Relaxed surfaces of YHf2N3 (C2/m)

Miller indices refer to the conventional cell with roughly a = 5.7 Å, b = 9.8 Å, c = 5.7 Å, beta = 109.5°. A slab's termination, or an adsorbate's site, needn't be the most stable one. Unless it was free, the lattice is the bulk crystal's, which may come from another functional.

A (10-1) slab (20 Hf, 30 N and 10 Y atoms), relaxed in r2SCAN:
60
Lattice="6.5605 0 0 0 9.8051 0 0 0 24.7092" pbc="T T F"
Y 6.558 1.67 7.676
N 1.701 3.333 7.666
N 4.864 3.335 7.741
N 1.701 6.472 7.666
N 4.864 6.47 7.741
Y 6.558 8.135 7.676
N 1.772 0 7.757
N 4.78 0 7.753
Hf 3.281 1.638 7.865
Hf 3.277 4.903 7.896
Hf 6.547 4.903 7.897
Hf 3.281 8.167 7.865
N 3.312 1.58 9.952
N 6.503 1.578 10.047
N 3.376 4.903 10.035
N 3.312 8.225 9.952
N 6.503 8.227 10.047
Hf 1.584 0 10.054
Hf 4.94 0 10.062
Hf 4.935 3.245 10.051
Y 1.61 3.26 10.079
N 6.445 4.903 10.058
Y 1.61 6.545 10.079
Hf 4.935 6.56 10.051
N 5.012 0 12.337
N 4.94 3.321 12.275
N 4.94 6.484 12.275
N 1.501 0 12.372
Y 3.256 1.631 12.355
Hf 6.537 1.631 12.355
N 1.573 3.321 12.434
Hf 3.256 4.903 12.355
Hf 6.537 4.903 12.355
N 1.573 6.484 12.434
Y 3.256 8.174 12.355
Hf 6.537 8.174 12.355
Hf 1.573 0 14.648
Y 4.902 3.26 14.63
Y 4.902 6.545 14.63
Hf 4.929 0 14.656
N 0.01 1.578 14.662
Hf 1.578 3.245 14.658
N 0.068 4.903 14.652
N 3.137 4.903 14.674
Hf 1.578 6.56 14.658
N 0.01 8.227 14.662
N 3.201 1.58 14.757
N 3.201 8.225 14.757
Hf 3.231 1.638 16.844
Hf 3.236 4.903 16.813
Hf 6.527 4.903 16.812
Hf 3.231 8.167 16.844
N 1.733 0 16.956
N 4.741 0 16.952
Y 6.516 1.67 17.033
N 1.649 3.335 16.968
N 4.812 3.333 17.044
N 1.649 6.47 16.968
N 4.812 6.472 17.044
Y 6.516 8.135 17.033

A (131) slab (20 Hf, 30 N and 10 Y atoms), relaxed in r2SCAN:
60
Lattice="7.3301 0 0 2.9608 8.7811 0 0 0 24.7194" pbc="T T F"
Y 6.238 0.333 7.671
N 3.917 1.044 7.74
Y 4.772 3.322 7.679
N 5.536 5.581 7.665
N 8.446 6.863 7.749
N 4.155 8.389 7.673
N 7.086 2.617 7.757
N 2.494 4.052 7.766
Hf 1.84 1.835 7.869
Hf 7.748 4.772 7.876
Hf 3.311 6.217 7.912
Hf 6.226 7.668 7.889
Hf 4.06 1.102 10.049
N 1.846 1.894 9.96
N 7.785 4.727 9.962
N 6.329 7.726 10.033
N 6.152 0.387 10.06
Hf 6.915 2.535 10.055
N 4.753 3.221 10.052
Hf 2.613 4.011 10.067
Y 5.509 5.468 10.082
N 3.227 6.177 10.06
Hf 8.453 6.991 10.054
Y 4.033 8.419 10.079
N 4.094 1.07 12.27
Hf 3.298 6.206 12.339
N 8.459 7.012 12.281
Hf 6.221 0.364 12.381
Y 1.825 1.826 12.356
N 6.869 2.507 12.356
Hf 4.759 3.285 12.36
N 2.65 4.062 12.364
Y 7.694 4.744 12.363
N 5.424 5.5 12.45
Hf 6.24 7.675 12.36
N 4.02 8.339 12.439
Y 4.01 1.101 14.637
Y 8.446 6.932 14.64
N 6.292 0.393 14.659
Hf 6.905 2.559 14.652
N 4.766 3.349 14.668
Hf 2.603 4.035 14.664
Hf 5.459 5.468 14.671
N 3.367 6.182 14.659
N 6.151 7.625 14.686
Hf 4.027 8.36 14.665
N 1.733 1.843 14.757
N 7.673 4.676 14.759
Hf 6.208 0.353 16.807
Hf 1.771 1.798 16.843
Hf 7.679 4.735 16.85
Hf 6.253 7.683 16.83
N 7.025 2.518 16.953
Y 4.747 3.248 17.04
N 2.433 3.953 16.963
N 5.602 5.526 16.979
Y 3.281 6.236 17.048
N 8.325 6.962 17.046
N 4.033 8.488 16.97
N 3.983 0.989 17.054
